Relaxed structures: Fm-3m Cs2PtCl6(111) on P63/mmc MoTe2(0001)

1 cell of Cs2PtCl6(111) on 4 of MoTe2(0001), with [01-1] along [11-20]; the film is strained by −1.2% and −1.2% in the plane and +0.9% along its normal. The learned potential PET-MAD placed the film on the substrate, for up to three pairs of terminations. DFT then relaxed up to 6 Å on each side of the interface, with the rest of the substrate held and the rest of the film rigid, and the same atoms of each slab alone.

The strained slab of Fm-3m Cs2PtCl6(111) alone (24 Cl, 8 Cs and 4 Pt atoms), relaxed in r2SCAN+rVV10:
36
Lattice="7.0916 0 0 -3.5458 6.1415 0 0 0 34.56" pbc="T T F"
Cl 0.005 0.137 7.041
Cl -1.646 2.996 7.041
Cl 1.656 2.995 7.043
Cs 0.006 6.135 6.964
Pt 0.004 2.043 8.387
Cl 1.653 1.09 9.749
Cl 5.446 1.09 9.748
Cl 0.004 3.947 9.749
Cs 3.549 4.09 9.901
Cs 0 2.039 12.83
Cl 3.547 2.184 12.955
Cl -1.901 5.036 12.955
Cl 1.897 5.036 12.956
Pt 3.545 4.086 14.315
Cl 1.901 3.135 15.678
Cl 5.19 3.133 15.675
Cl 3.544 5.988 15.675
Cs -0.002 6.132 15.802
Cs 3.546 4.086 18.745
Cl 1.897 0.942 18.872
Cl 5.191 0.942 18.87
Cl 0.001 4.232 18.871
Pt -0.001 6.133 20.231
Cl 3.544 1.894 21.59
Cl -1.645 5.182 21.594
Cl 1.644 5.18 21.59
Cs -0.002 2.038 21.717
Cs 0 6.139 24.651
Cl -0.001 0.139 24.818
Cl -1.648 2.994 24.814
Cl 1.648 2.992 24.811
Pt 0 2.045 26.177
Cl 1.649 1.086 27.529
Cl 5.44 1.091 27.529
Cl 0.002 3.954 27.527
Cs 3.55 4.092 27.617
